Relaxed surfaces of KGdN2H2 (R-3m)

Miller indices refer to the conventional cell with roughly a = 3.7 Å, c = 21.2 Å. A slab's termination, or an adsorbate's site, needn't be the most stable one. Unless it was free, the lattice is the bulk crystal's, which may come from another functional.

A (0001) slab (4 Gd, 8 H, 4 K and 8 N atoms), relaxed in r2SCAN with the first 10 atoms held:
24
Lattice="3.7844 0 0 0 6.5566 0 0 0 28.3481" pbc="T T F"
N 1.892 3.277 12.181
N 0 6.555 12.181
H 0 0.001 13.2
H 1.892 3.28 13.2
K 0 2.186 14.174
K 1.892 5.464 14.174
H 1.892 1.092 15.148
H 0 4.37 15.148
N 1.892 1.095 16.167
N 0 4.373 16.167
K 1.892 3.347 8.089
H 1.892 5.915 8.893
H 0 1.449 9.046
N 0 2.236 9.72
N 1.892 5.446 9.811
Gd 1.892 1.073 10.995
Gd 0 4.379 10.954
Gd 0 0.02 17.353
Gd 1.892 3.271 17.394
N 0 2.204 18.538
N 1.892 5.414 18.628
H 1.892 6.2 19.302
H 0 1.735 19.456
K 0 4.303 20.259

A (0001) slab (4 Gd, 8 H, 4 K and 8 N atoms), relaxed in r2SCAN with the first 10 atoms held:
24
Lattice="3.7844 0 0 0 6.5566 0 0 0 27.3743" pbc="T T F"
N 1.892 3.277 12.181
N 0 6.555 12.181
H 0 0.001 13.2
H 1.892 3.28 13.2
K 0 2.186 14.174
K 1.892 5.464 14.174
H 1.892 1.092 15.148
H 0 4.37 15.148
N 1.892 1.095 16.167
N 0 4.373 16.167
K 0 0.002 7.858
K 1.892 3.28 7.858
H 0 2.188 8.744
H 1.892 5.466 8.744
N 0 2.186 9.763
N 1.892 5.464 9.763
Gd 1.892 1.093 11.021
Gd 0 4.371 11.021
Gd 0 0.007 17.5
Gd 1.892 3.285 17.5
N 0 2.198 18.461
N 1.892 5.476 18.461
H 0 2.202 19.487
H 1.892 5.481 19.487
